Relaxed point defects in BaSr2AlO4F (I4/mcm)

Each is one defect in a periodic cell, named by the atoms that it adds and removes. Nearby atoms may have rearranged, and its site needn't be the most stable one. Unless it was free, the lattice is the bulk crystal's, which may come from another functional.

One interstitial Sr atom (Al8Ba8F8O32Sr17, charge +1, atomic moments summing to 0.6 μB), loosely relaxed in r2SCAN:
73
Lattice="-6.9011 -6.9011 0 6.9011 -6.9011 0 0 0 11.2063" pbc="T T T"
Sr 1.192 -9.197 0.023
Sr -1.219 -4.629 0.022
F -0.139 -6.966 0.083
O -1.166 -9.858 1.544
O 1.048 -11.309 1.628
O -4.464 -7.851 1.554
O 4.559 -5.983 1.583
O 0.983 -4.252 1.641
O -0.991 -2.459 1.596
O 2.621 -7.812 1.673
O -2.687 -5.883 1.705
Sr -1.286 -7.769 2.238
Al -0.014 -10.49 2.772
Ba 3.44 -10.314 2.782
Al 3.696 -6.914 2.786
Ba 6.88 -6.899 2.801
Al -3.75 -6.833 2.806
Ba 3.387 -3.491 2.793
Al -0.032 -3.312 2.801
Ba 0.798 -6.318 3.105
O 0.711 -9.189 3.756
O -0.955 -4.303 3.946
O -0.858 -11.392 4.024
O -2.837 -7.909 3.952
O 4.505 -7.936 3.961
O -4.578 -5.881 3.99
O 2.931 -5.834 4.032
O 0.943 -2.417 3.97
Sr -2.262 -5.727 5.507
Sr 1.13 -11.51 5.646
F -3.427 -10.326 5.628
F 3.405 -10.348 5.555
Sr -1.169 -9.139 5.575
Sr 2.328 -8.082 5.635
Sr -4.66 -8.043 5.641
Sr -1.164 -2.306 5.624
F 0.104 -6.821 5.69
Sr 4.701 -5.746 5.675
Sr 1.211 -4.522 5.749
F -0.007 -0.031 5.672
O 0.962 -9.376 7.196
O -2.476 -7.817 7.21
O 2.498 -5.956 7.247
O -4.417 -5.913 7.203
O -0.976 -4.42 7.23
O -0.948 -11.28 7.266
O 4.352 -7.912 7.255
O 0.955 -2.55 7.281
Al -3.467 -6.865 8.327
Ba 3.454 -3.507 8.349
Al 0.032 -10.324 8.38
Ba -0.013 -6.894 8.398
Al 3.415 -6.937 8.403
Ba -3.449 -3.466 8.39
Al -0.039 -3.49 8.421
Ba -0.008 -0.026 8.392
O -4.437 -7.865 9.449
O 0.989 -11.273 9.532
O -0.931 -9.383 9.527
O 4.375 -5.973 9.529
O 2.44 -7.847 9.582
O -2.526 -5.972 9.552
O 0.885 -4.473 9.58
O -0.981 -2.521 9.558
Sr -2.463 -8.173 10.834
Sr -1.146 -11.589 11.094
F -6.879 -6.919 11.139
F 3.381 -3.492 11.098
F 3.448 -10.343 11.177
Sr 4.615 -8.068 11.162
Sr -4.632 -5.723 11.157
Sr 2.296 -5.746 11.159
Sr 1.11 -2.296 11.154

One interstitial Al atom (Al9Ba8F8O32Sr16, charge +3), loosely relaxed in r2SCAN:
73
Lattice="-6.9011 -6.9011 0 6.9011 -6.9011 0 0 0 11.2063" pbc="T T T"
F -6.841 -6.913 0.06
F -3.438 -3.51 0.058
O 0.857 -11.207 1.566
O 2.501 -7.856 1.639
O 4.406 -5.951 1.64
O -0.961 -2.49 1.602
O -1.077 -9.277 1.733
O -4.009 -8.075 1.743
O -2.28 -6.347 1.737
O 0.954 -4.404 1.664
Al -2.217 -8.134 2.221
Al -0.007 -10.344 2.835
Ba 3.428 -10.197 2.824
Al 3.49 -6.94 2.784
Ba 6.746 -6.88 2.82
Al -0.04 -3.412 2.791
Al -3.671 -6.682 2.882
Ba 0.311 -6.718 2.866
Ba 3.267 -3.763 2.869
O -1.012 -11.274 3.937
O 0.922 -9.339 3.936
O 4.431 -7.881 3.934
O -2.56 -7.787 3.908
O -4.59 -5.762 3.912
O -0.991 -4.395 3.923
O 0.941 -2.464 3.927
O 2.532 -5.986 3.966
Sr 1.108 -11.458 5.649
F 3.441 -10.332 5.591
Sr -4.684 -8.081 5.646
Sr 2.292 -8.069 5.64
F -0.013 -6.874 5.581
F 6.88 -6.891 5.592
Sr -2.272 -5.668 5.645
Sr 4.616 -5.741 5.64
F 3.424 -3.436 5.579
Sr -1.174 -2.279 5.614
Sr -1.175 -9.177 5.656
Sr 1.137 -4.586 5.663
O -4.433 -5.921 7.141
O -0.978 -11.285 7.228
O 0.932 -9.373 7.228
O 4.402 -7.85 7.231
O -0.942 -4.407 7.242
O 0.957 -2.508 7.244
O -2.516 -7.835 7.254
O 2.489 -5.94 7.252
Al -3.518 -6.833 8.322
Al 0.014 -10.366 8.375
Ba 3.463 -10.313 8.383
Ba 0.053 -6.873 8.357
Al 3.457 -6.908 8.396
Ba 6.863 -6.913 8.391
Ba 3.422 -3.504 8.352
Al -0.006 -3.445 8.411
O 0.976 -11.326 9.513
O -4.459 -7.788 9.517
O -2.563 -5.891 9.515
O -0.908 -9.444 9.558
O 2.505 -7.861 9.554
O 4.409 -5.955 9.555
O 0.946 -4.397 9.578
O -0.953 -2.499 9.571
Sr -2.309 -8.041 10.686
Sr -4.685 -5.667 11.072
Sr 2.296 -5.749 11.136
Sr -1.191 -11.54 11.154
F -3.427 -10.328 11.171
Sr 1.186 -9.16 11.154
Sr 4.63 -8.077 11.169
F -0.024 -6.925 11.173
Sr -1.141 -4.628 11.181
Sr 1.176 -2.308 11.183

One interstitial Al atom (Al9Ba8F8O32Sr16, charge +2, atomic moments summing to 0.5 μB), relaxed in r2SCAN:
73
Lattice="-6.9011 -6.9011 0 6.9011 -6.9011 0 0 0 11.2063" pbc="T T T"
F -6.862 -6.908 0.016
F -3.444 -3.49 0.015
O 0.749 -11.102 1.519
O 2.507 -7.856 1.631
O 4.407 -5.956 1.631
O -0.962 -2.49 1.593
O 0.953 -4.403 1.65
O -1.174 -9.182 1.84
O -3.994 -8.118 1.822
O -2.226 -6.361 1.825
Al -3.957 -6.388 2.442
Al -2.309 -8.044 2.488
Al -0.07 -10.284 2.837
Ba 3.406 -10.185 2.809
Al 3.494 -6.942 2.781
Ba 6.738 -6.858 2.807
Al -0.036 -3.417 2.784
Ba 0.304 -6.747 2.876
Ba 3.293 -3.754 2.877
O -0.992 -11.297 3.948
O 0.943 -9.358 3.946
O 4.44 -7.888 3.925
O -0.976 -4.39 3.923
O 0.938 -2.476 3.922
O 2.546 -5.997 3.969
O -4.452 -5.9 4.009
O -2.403 -7.951 4.168
Sr -4.604 -8.069 5.532
Sr -2.284 -5.747 5.533
Sr 1.147 -11.497 5.621
F 3.447 -10.339 5.574
Sr 2.297 -8.072 5.64
F 0.041 -6.871 5.606
F 6.889 -6.899 5.575
Sr 4.62 -5.747 5.64
F 3.421 -3.492 5.605
Sr -1.155 -2.298 5.596
Sr -1.131 -9.222 5.697
Sr 1.14 -4.59 5.663
O -0.972 -11.305 7.236
O 0.953 -9.38 7.235
O 4.407 -7.857 7.224
O -4.421 -5.93 7.198
O 2.494 -5.946 7.249
O -0.95 -4.409 7.234
O 0.957 -2.502 7.234
O -2.486 -7.864 7.27
Al -3.476 -6.876 8.335
Ba -3.425 -3.432 8.35
Al -0.013 -10.339 8.366
Ba 0.02 -6.863 8.358
Al 3.458 -6.909 8.389
Ba 3.412 -3.47 8.353
Al -0.005 -3.446 8.398
Ba -0.019 -0.026 8.353
O 0.925 -11.276 9.503
O -0.945 -9.407 9.547
O 2.51 -7.864 9.546
O -4.429 -7.82 9.536
O 4.413 -5.961 9.546
O -2.533 -5.923 9.537
O 0.94 -4.391 9.576
O -0.954 -2.498 9.558
Sr -2.302 -8.048 10.851
Sr -4.723 -5.631 10.91
Sr -1.207 -11.523 11.143
Sr 1.171 -9.145 11.143
Sr 4.628 -8.077 11.146
Sr 2.294 -5.746 11.126
F -3.445 -10.35 11.174
F -0.001 -6.908 11.174
Sr -1.151 -4.631 11.193
Sr 1.178 -2.299 11.193

F in place of one O atom (Al8Ba8F9O31Sr16, charge +1), loosely relaxed in r2SCAN:
72
Lattice="-6.9011 -6.9011 0 6.9011 -6.9011 0 0 0 11.2063" pbc="T T T"
F -0.001 -13.796 0.005
F -3.448 -10.352 0.005
Sr 4.616 -8.062 0.007
Sr 2.288 -5.74 0.008
O -0.949 -9.379 1.65
O -4.401 -7.854 1.648
O -2.487 -5.937 1.65
O 0.953 -4.407 1.649
O -0.959 -2.5 1.648
O 0.98 -11.299 1.65
O 2.478 -7.878 1.689
O 4.414 -5.938 1.672
Al -0.053 -10.408 2.726
Al -3.447 -6.899 2.807
Al 3.45 -6.904 2.819
Ba -0.028 -6.822 2.771
Ba -3.368 -3.482 2.779
Al 0.01 -3.44 2.804
Ba 3.421 -3.44 2.817
Ba 0.011 -0.031 2.804
F 0.97 -9.379 3.86
O -0.87 -11.227 4.027
O -2.483 -7.855 3.961
O 4.404 -7.859 3.979
O 2.492 -5.951 3.978
O -4.406 -5.939 3.961
O -0.951 -4.405 3.952
O 0.96 -2.489 3.962
F 3.403 -10.335 5.555
Sr -4.614 -8.071 5.603
F 0.017 -6.949 5.557
Sr -2.294 -5.742 5.596
Sr 4.628 -5.72 5.606
Sr 1.172 -4.613 5.604
F 3.452 -3.453 5.606
Sr -1.166 -2.287 5.605
F -0.001 -0.002 5.606
Sr 1.179 -11.567 5.66
Sr -1.217 -9.177 5.661
Sr 2.342 -8.012 5.668
O 0.942 -9.41 7.182
O -2.5 -7.854 7.246
O 4.396 -7.857 7.243
O -4.405 -5.954 7.246
O 2.492 -5.959 7.244
O -0.956 -4.411 7.238
O 0.952 -2.5 7.24
O -0.959 -11.316 7.253
Al 0.007 -10.346 8.39
Ba 3.444 -10.346 8.396
Al -3.454 -6.905 8.408
Ba 0.003 -6.912 8.406
Al 3.451 -6.902 8.413
Al -0.002 -3.452 8.4
Ba 3.44 -3.457 8.401
Ba -0.004 -0.017 8.413
O 0.963 -11.298 9.552
O -0.946 -9.392 9.552
O -4.404 -7.859 9.568
O 2.495 -7.858 9.566
O 4.399 -5.953 9.575
O -2.496 -5.945 9.558
O 0.951 -4.411 9.56
O -0.962 -2.503 9.561
Sr -1.174 -11.526 11.164
Sr 1.171 -9.18 11.189
Sr -2.283 -8.059 11.198
F 0.003 -6.896 11.203
Sr -4.611 -5.74 11.198
Sr -1.158 -4.614 11.181
F -3.443 -3.451 11.202
Sr 1.162 -2.282 11.2

F in place of one Ba atom (Al8Ba7F9O32Sr16, charge -3), loosely relaxed in r2SCAN:
72
Lattice="-6.9011 -6.9011 0 6.9011 -6.9011 0 0 0 11.2063" pbc="T T T"
F 6.897 -6.897 0.014
Sr -1.164 -11.559 0.119
Sr 4.658 -8.062 0.094
Sr -4.665 -5.742 0.127
Sr 1.15 -2.242 0.104
O -0.919 -9.297 1.54
O 0.998 -11.127 1.586
O -4.241 -7.908 1.596
O 2.451 -7.861 1.586
O -2.432 -5.963 1.573
O 4.237 -5.891 1.59
O 0.939 -4.453 1.606
O -1.022 -2.659 1.588
Ba 3.445 -10.355 2.775
Al -0.028 -10.262 2.756
Al -3.377 -6.893 2.771
Ba 0.007 -6.897 2.772
Al 3.408 -6.928 2.765
Al -0.006 -3.49 2.78
Ba 3.416 -3.424 2.769
F -0.056 -13.193 3.851
O -1.215 -10.872 3.899
O 0.982 -9.393 3.946
O 4.21 -7.999 3.932
O -2.448 -7.85 3.948
O 2.49 -5.966 3.95
O -4.115 -5.806 3.939
O -0.955 -4.444 3.949
O 1.036 -2.681 3.961
Sr 4.897 -5.812 5.237
Sr 1.122 -11.706 5.347
Sr -4.686 -8.067 5.475
Sr -1.152 -2.264 5.483
Sr -1.16 -9.182 5.616
Sr 2.309 -8.078 5.605
F 0.012 -6.899 5.594
Sr -2.278 -5.74 5.605
Sr 1.206 -4.63 5.601
F -3.447 -3.466 5.612
F 3.443 -3.454 5.616
F 0.036 -0.22 6.058
O -0.933 -11.345 7.181
O 4.373 -7.923 7.224
O -4.407 -5.924 7.212
O 1.059 -2.582 7.247
O 0.953 -9.376 7.281
O -2.526 -7.861 7.254
O 2.454 -5.983 7.287
O -0.956 -4.379 7.252
Al 0.001 -10.402 8.367
Al -3.497 -6.897 8.386
Ba 0.004 -6.916 8.365
Al 3.478 -6.926 8.381
Ba -3.461 -3.462 8.366
Ba 3.468 -3.489 8.351
Al 0.027 -3.438 8.399
Ba 6.893 -6.894 8.504
O -0.965 -9.446 9.522
O -2.513 -5.954 9.531
O 4.437 -5.959 9.543
O 0.946 -11.344 9.557
O 2.529 -7.86 9.567
O -4.446 -7.83 9.575
O 0.934 -4.419 9.571
O -0.921 -2.467 9.561
Sr -2.292 -8.062 11.147
F 0.006 -6.901 11.131
F 3.443 -3.451 11.149
Sr 1.16 -9.198 11.16
Sr 2.294 -5.743 11.175
Sr -1.164 -4.613 11.165
F -3.448 -3.461 11.153

F in place of one Ba atom (Al8Ba7F9O32Sr16, charge -2, atomic moments summing to 0.9 μB), loosely relaxed in r2SCAN:
72
Lattice="-6.9011 -6.9011 0 6.9011 -6.9011 0 0 0 11.2063" pbc="T T T"
Sr -1.138 -11.581 0.065
Sr 4.671 -8.058 0.102
Sr -4.642 -5.774 0.071
Sr 1.13 -2.239 0.086
O 1.105 -11.094 1.458
O -0.947 -9.486 1.613
O -4.263 -7.925 1.606
O 2.471 -7.87 1.63
O -2.444 -5.983 1.611
O 4.259 -5.886 1.603
O 0.931 -4.452 1.607
O -1.041 -2.665 1.602
Ba 3.323 -3.448 2.728
Al 0.021 -10.512 2.779
Ba 0.001 -6.986 2.784
Al -3.402 -6.922 2.788
Al 3.435 -6.911 2.79
Ba -3.459 -3.481 2.778
Al -0.03 -3.504 2.786
F 0.157 -12.256 3.484
O -1.393 -10.933 3.941
O -2.455 -7.898 3.95
O 0.924 -9.536 3.998
O 4.259 -7.935 3.98
O 2.459 -5.976 3.96
O -4.164 -5.896 4.01
O -0.958 -4.465 3.965
O 0.992 -2.655 3.962
Sr -4.673 -8.063 5.472
Sr 4.645 -5.793 5.512
Sr -1.141 -2.25 5.484
Sr 1.21 -11.606 5.564
Sr 2.284 -8.113 5.588
F 0.019 -6.932 5.605
Sr -2.259 -5.755 5.614
Sr 1.169 -4.634 5.592
F -3.427 -3.47 5.628
F 3.416 -3.452 5.633
Sr -1.168 -9.172 5.652
F -0.007 -0.034 5.732
O -0.946 -11.324 7.187
O 4.417 -7.887 7.219
O -4.391 -5.965 7.24
O 2.523 -5.97 7.222
O 0.968 -2.499 7.225
O 0.967 -9.412 7.261
O -2.486 -7.868 7.258
O -0.94 -4.416 7.254
Al 0.004 -10.4 8.382
Al -3.46 -6.924 8.403
Ba 0.017 -6.915 8.395
Al 3.486 -6.917 8.381
Ba -3.43 -3.461 8.401
Ba 3.446 -3.467 8.387
Al 0.011 -3.438 8.392
Ba 0.01 -0.026 8.404
O 0.964 -11.358 9.522
O -0.957 -9.441 9.531
O 2.52 -7.851 9.54
O 4.434 -5.952 9.535
O 0.959 -4.417 9.536
O -4.41 -7.886 9.559
O -2.488 -5.981 9.552
O -0.939 -2.487 9.559
F -3.411 -3.456 11.141
Sr 1.184 -9.197 11.159
Sr -2.276 -8.111 11.196
F 0.003 -6.931 11.177
Sr 2.292 -5.754 11.181
Sr -1.16 -4.637 11.187
F 3.426 -3.468 11.153
F 0.006 -0.014 11.157

F in place of one Sr atom (Al8Ba8F9O32Sr15, charge -1), loosely relaxed in r2SCAN:
72
Lattice="-6.9011 -6.9011 0 6.9011 -6.9011 0 0 0 11.2063" pbc="T T T"
Sr -1.092 -11.508 -0.001
F -3.405 -10.334 0
F -0.31 -9.293 0.001
Sr 4.521 -8.099 -0.001
Sr -2.266 -8.003 0
Sr 2.278 -5.814 -0.001
Sr -4.666 -5.626 0
Sr -1.181 -4.565 -0.001
F -3.398 -3.488 0.001
Sr 1.163 -2.29 -0.001
F -0.01 -0.038 -0.001
O -4.403 -7.855 1.641
O -2.512 -5.934 1.63
O 2.564 -7.798 1.717
O 4.454 -5.899 1.678
O 0.982 -4.386 1.652
O -0.965 -2.495 1.659
O 0.842 -11.457 1.767
O -1.133 -9.324 2.022
Ba 3.377 -10.281 2.703
Ba 0.111 -6.969 2.694
Al -3.436 -6.897 2.78
Al 3.512 -6.86 2.838
Al -0.011 -3.465 2.805
Ba 3.395 -3.479 2.805
Ba -0.006 -0.042 2.805
Al 0.007 -10.402 2.882
O 1.016 -9.441 3.983
O -2.493 -7.871 3.951
O 4.447 -7.835 3.992
O -4.364 -5.986 3.989
O 2.532 -5.92 3.989
O -0.945 -4.426 3.964
O 0.957 -2.513 3.966
O -0.939 -11.315 4.062
Sr 1.212 -11.544 5.602
F -3.461 -10.335 5.605
Sr -1.151 -9.199 5.607
Sr -4.615 -8.078 5.606
Sr 2.323 -8.065 5.602
F -6.863 -6.925 5.602
F 0.031 -6.938 5.603
Sr -2.25 -5.729 5.606
Sr 4.625 -5.748 5.602
Sr 1.149 -4.635 5.604
F -3.424 -3.448 5.602
Sr -1.152 -2.305 5.602
O -0.934 -11.317 7.144
O 1.02 -9.442 7.223
O 4.445 -7.836 7.214
O -4.375 -5.982 7.227
O 2.531 -5.921 7.217
O -0.944 -4.427 7.243
O 0.955 -2.513 7.24
O -2.494 -7.866 7.25
Al 0.015 -10.407 8.323
Al -3.437 -6.897 8.424
Al 3.511 -6.859 8.369
Al -0.01 -3.465 8.401
Ba 3.395 -3.476 8.402
Ba 0 -0.043 8.399
Ba 3.378 -10.288 8.503
Ba 0.108 -6.974 8.512
O -1.124 -9.34 9.191
O 0.846 -11.46 9.44
O 2.565 -7.798 9.49
O 4.457 -5.897 9.524
O -0.966 -2.497 9.547
O -4.399 -7.86 9.564
O -2.511 -5.936 9.577
O 0.983 -4.386 9.554
F -0.049 -6.687 11.205

F in place of one Sr atom (Al8Ba8F9O32Sr15, charge -3), loosely relaxed in r2SCAN:
72
Lattice="-6.9011 -6.9011 0 6.9011 -6.9011 0 0 0 11.2063" pbc="T T T"
Sr -0.925 -11.243 0.001
Sr -2.014 -8.158 0.001
Sr 4.536 -8.039 0.002
F -0.021 -6.565 0.001
Sr 2.327 -5.769 0.001
Sr -4.609 -5.716 0.001
Sr -1.195 -4.539 0.001
F -3.398 -3.494 -0.001
Sr 1.197 -2.272 0.001
F 0.007 -0.026 -0.001
O -2.493 -5.956 1.632
O 0.974 -4.368 1.647
O -4.424 -7.842 1.669
O 2.587 -7.791 1.721
O 4.471 -5.886 1.687
O -0.976 -2.493 1.651
O 0.871 -11.468 1.778
O -1.267 -9.514 1.993
Ba 0.105 -7.106 2.633
Ba 3.301 -10.286 2.679
Ba -6.891 -6.91 2.802
Al -3.433 -6.892 2.806
Al 3.524 -6.846 2.839
Al -0.029 -3.467 2.806
Ba 3.383 -3.461 2.821
Al -0.066 -10.436 2.86
O 0.948 -9.426 3.953
O -2.531 -7.827 4.021
O 4.436 -7.834 4.004
O -4.394 -5.936 3.968
O 2.514 -5.945 3.998
O -0.965 -4.419 3.971
O 0.92 -2.513 3.98
O -0.902 -11.397 4.092
Sr 1.174 -11.544 5.604
F 3.435 -10.325 5.601
Sr -1.187 -9.187 5.604
Sr -4.617 -8.054 5.604
Sr 2.29 -8.064 5.605
F 0.025 -6.941 5.603
Sr 4.627 -5.761 5.603
Sr -2.279 -5.744 5.605
Sr 1.131 -4.649 5.605
F 3.428 -3.451 5.602
Sr -1.169 -2.313 5.604
F 0.028 -0.056 5.602
O -0.901 -11.399 7.114
O -2.531 -7.827 7.186
O 4.437 -7.833 7.203
O -4.394 -5.935 7.239
O 2.514 -5.945 7.209
O -0.966 -4.419 7.236
O 0.919 -2.514 7.227
O 0.947 -9.426 7.253
Al -0.066 -10.438 8.345
Ba -6.889 -6.911 8.401
Al -3.433 -6.892 8.401
Al 3.525 -6.846 8.367
Al -0.03 -3.468 8.401
Ba 3.378 -3.462 8.38
Ba 3.299 -10.287 8.523
Ba 0.108 -7.11 8.574
O -1.27 -9.518 9.21
O 0.87 -11.47 9.43
O -4.424 -7.842 9.538
O 2.589 -7.791 9.486
O 4.472 -5.885 9.52
O -2.492 -5.957 9.575
O 0.972 -4.37 9.561
O -0.977 -2.493 9.556
F -3.445 -10.327 11.205
F 0.25 -9.043 11.2

F in place of one Sr atom (Al8Ba8F9O32Sr15, charge -2, atomic moments summing to 0.9 μB), loosely relaxed in r2SCAN:
72
Lattice="-6.9011 -6.9011 0 6.9011 -6.9011 0 0 0 11.2063" pbc="T T T"
Sr -1.025 -11.402 0.004
Sr -2.167 -8.069 0.007
Sr 4.528 -8.065 0.003
F -0.039 -6.646 0
Sr 2.294 -5.799 0.004
Sr -4.647 -5.671 0.002
Sr -1.179 -4.559 0.003
F -3.392 -3.495 0
Sr 1.179 -2.282 0.003
F -0.005 -0.035 0
O -2.494 -5.95 1.633
O -4.4 -7.859 1.651
O 2.567 -7.794 1.716
O 4.457 -5.885 1.682
O 0.982 -4.376 1.652
O -0.969 -2.497 1.655
O 0.853 -11.463 1.761
O -1.187 -9.421 2.001
Ba 3.338 -10.282 2.701
Ba 0.101 -7.023 2.678
Al -3.434 -6.896 2.798
Al 3.513 -6.853 2.835
Al -0.019 -3.467 2.808
Ba 3.389 -3.465 2.825
Ba 0.005 -0.018 2.799
Al -0.016 -10.421 2.872
O 0.984 -9.427 3.968
O -2.512 -7.845 3.993
O 4.441 -7.83 3.998
O -4.391 -5.952 3.966
O 2.525 -5.931 3.996
O -0.952 -4.427 3.97
O 0.939 -2.514 3.976
O -0.924 -11.351 4.073
Sr 1.196 -11.54 5.602
F 3.462 -10.339 5.603
Sr -1.178 -9.192 5.601
Sr -4.599 -8.056 5.604
Sr 2.314 -8.071 5.603
F 0.032 -6.94 5.604
Sr -2.278 -5.746 5.604
Sr 4.63 -5.75 5.601
Sr 1.143 -4.641 5.602
F 3.431 -3.445 5.604
Sr -1.165 -2.307 5.603
F 0.033 -0.04 5.604
O -0.925 -11.35 7.133
O 0.987 -9.425 7.238
O -2.508 -7.849 7.222
O 4.443 -7.829 7.209
O -4.389 -5.955 7.244
O 2.525 -5.929 7.211
O -0.952 -4.429 7.238
O 0.939 -2.516 7.232
Al -0.009 -10.426 8.329
Al -3.434 -6.898 8.412
Al 3.515 -6.852 8.371
Al -0.021 -3.467 8.399
Ba 3.377 -3.468 8.378
Ba 0.009 -0.021 8.406
Ba 3.34 -10.283 8.503
Ba 0.108 -7.02 8.526
O -1.187 -9.423 9.194
O 0.853 -11.466 9.444
O 2.57 -7.791 9.491
O 4.458 -5.883 9.523
O -4.399 -7.862 9.558
O -2.493 -5.952 9.577
O 0.981 -4.377 9.555
O -0.969 -2.498 9.553
F -3.416 -10.332 11.203
F -0.045 -9.201 11.175

F in place of one Al atom (Al7Ba8F9O32Sr16, charge -2), loosely relaxed in r2SCAN:
72
Lattice="-6.9011 -6.9011 0 6.9011 -6.9011 0 0 0 11.2063" pbc="T T T"
Sr 1.194 -9.259 0.022
Sr 4.641 -8.067 0.049
Sr 2.304 -5.737 0.02
Sr -1.154 -4.618 0.047
F 3.442 -3.443 0.014
Sr 1.156 -2.291 0.015
Sr -1.086 -11.46 0.146
O 1.12 -11.424 1.343
O -0.943 -9.194 1.342
O -4.401 -7.875 1.615
O -2.472 -5.988 1.588
O 0.956 -4.399 1.647
O -0.935 -2.489 1.623
O 2.504 -7.843 1.672
O 4.398 -5.941 1.672
F -0.944 -10.3 2.723
Ba 0.037 -13.545 2.777
Ba 3.087 -10.348 2.789
Ba 0.061 -7.112 2.841
Al -3.434 -6.909 2.751
Al 3.466 -6.898 2.849
Al -0.032 -3.452 2.804
Ba 3.377 -3.474 2.818
O -2.5 -7.869 3.922
O -4.395 -5.959 3.927
O 4.415 -7.823 4.014
O 2.494 -5.928 3.983
O -0.937 -4.418 3.983
O 0.959 -2.522 3.967
O -1.025 -11.48 4.234
O 1.116 -9.288 4.253
Sr -1.083 -9.243 5.44
Sr 1.153 -11.446 5.566
Sr -4.609 -8.061 5.578
F -6.875 -6.922 5.623
F 0.002 -6.86 5.646
Sr -2.27 -5.742 5.558
Sr 1.151 -4.614 5.609
F 3.419 -3.454 5.619
Sr -1.157 -2.275 5.553
Sr 2.33 -8.036 5.706
Sr 4.574 -5.789 5.7
F -3.387 -3.468 5.654
O -2.471 -7.876 7.189
O -4.382 -5.951 7.201
O -0.936 -4.409 7.247
O 0.963 -2.501 7.238
O -0.953 -11.303 7.256
O 0.987 -9.376 7.316
O 4.447 -7.847 7.32
O 2.519 -5.928 7.321
Al -3.421 -6.913 8.333
Ba 0.015 -13.784 8.39
Ba -3.416 -10.355 8.41
Al 0.002 -10.352 8.405
Ba 0.015 -6.922 8.407
Ba -3.428 -3.454 8.4
Al 0.015 -3.451 8.407
Al 3.484 -6.889 8.474
O 0.977 -11.329 9.505
O -4.38 -7.883 9.487
O -2.452 -5.962 9.489
O -0.956 -9.4 9.552
O 2.531 -7.85 9.612
O 4.438 -5.925 9.614
O 0.973 -4.397 9.574
O -0.935 -2.493 9.564
Sr -2.341 -8.011 11.104
Sr -4.563 -5.769 11.1
F -3.379 -3.44 11.142
F 0.027 -6.884 11.182
F 0.005 -0.035 11.162

F in place of one Al atom (Al7Ba8F9O32Sr16, charge -4), loosely relaxed in r2SCAN:
72
Lattice="-6.9011 -6.9011 0 6.9011 -6.9011 0 0 0 11.2063" pbc="T T T"
Sr 1.183 -9.331 0.029
Sr 4.639 -8.134 0.053
Sr 2.297 -5.767 0.054
Sr -1.184 -4.654 0.106
Sr 1.196 -2.322 0.102
F -0.925 -9.781 1.014
O 1.066 -11.451 1.339
O -4.592 -7.726 1.636
O 4.45 -5.992 1.631
O -2.756 -5.587 1.636
O 0.951 -4.452 1.634
O -0.92 -2.544 1.634
O 2.523 -7.846 1.655
O -1.996 -8.007 2.072
Al -3.314 -6.964 2.718
Ba 0.108 -13.496 2.782
Ba 3.093 -10.414 2.786
Ba -2.951 -10.29 2.803
Al 3.505 -6.913 2.838
Al 0.024 -3.488 2.817
Ba 0.101 -7.096 2.895
O -4.403 -5.937 3.944
O 4.431 -7.877 3.994
O 2.572 -5.959 4.007
O -0.87 -4.478 4.001
O 0.938 -2.537 4.006
O -1.061 -11.4 4.229
O 1.028 -9.242 4.224
O -2.648 -7.788 4.363
Sr 1.096 -11.447 5.467
Sr -1.147 -2.329 5.53
Sr -1.101 -9.226 5.56
Sr -4.644 -8.072 5.563
Sr -2.303 -5.751 5.582
Sr 1.201 -4.626 5.567
F -3.399 -3.471 5.634
Sr 2.35 -8.063 5.663
F 0.038 -6.859 5.705
Sr 4.609 -5.79 5.665
F 3.421 -3.484 5.697
F -0.004 -0.058 5.651
O -4.376 -5.995 7.227
O -0.94 -11.372 7.295
O 1.027 -9.438 7.276
O -2.42 -7.925 7.347
O 4.437 -7.928 7.309
O 2.507 -5.983 7.308
O -0.94 -4.435 7.274
O 0.965 -2.539 7.28
Ba -3.416 -10.379 8.405
Al 0.06 -10.411 8.375
Al 3.459 -6.966 8.439
Al -3.427 -6.94 8.388
Ba 0.014 -6.95 8.418
Ba -3.422 -3.516 8.383
Al 0.019 -3.5 8.436
Ba 0.052 -0.072 8.368
O 1.023 -11.399 9.471
O -0.879 -9.452 9.5
O -4.405 -7.915 9.512
O -2.463 -5.97 9.53
O 2.495 -7.905 9.587
O 4.413 -6.02 9.573
O 0.986 -4.46 9.573
O -0.933 -2.551 9.59
Sr -1.03 -11.716 11.101
F 3.491 -10.304 11.088
Sr -2.261 -8.131 11.065
F -0.012 -0.141 11.1
F 0.03 -6.954 11.195
Sr -4.537 -5.828 11.175
F 3.455 -3.509 11.168
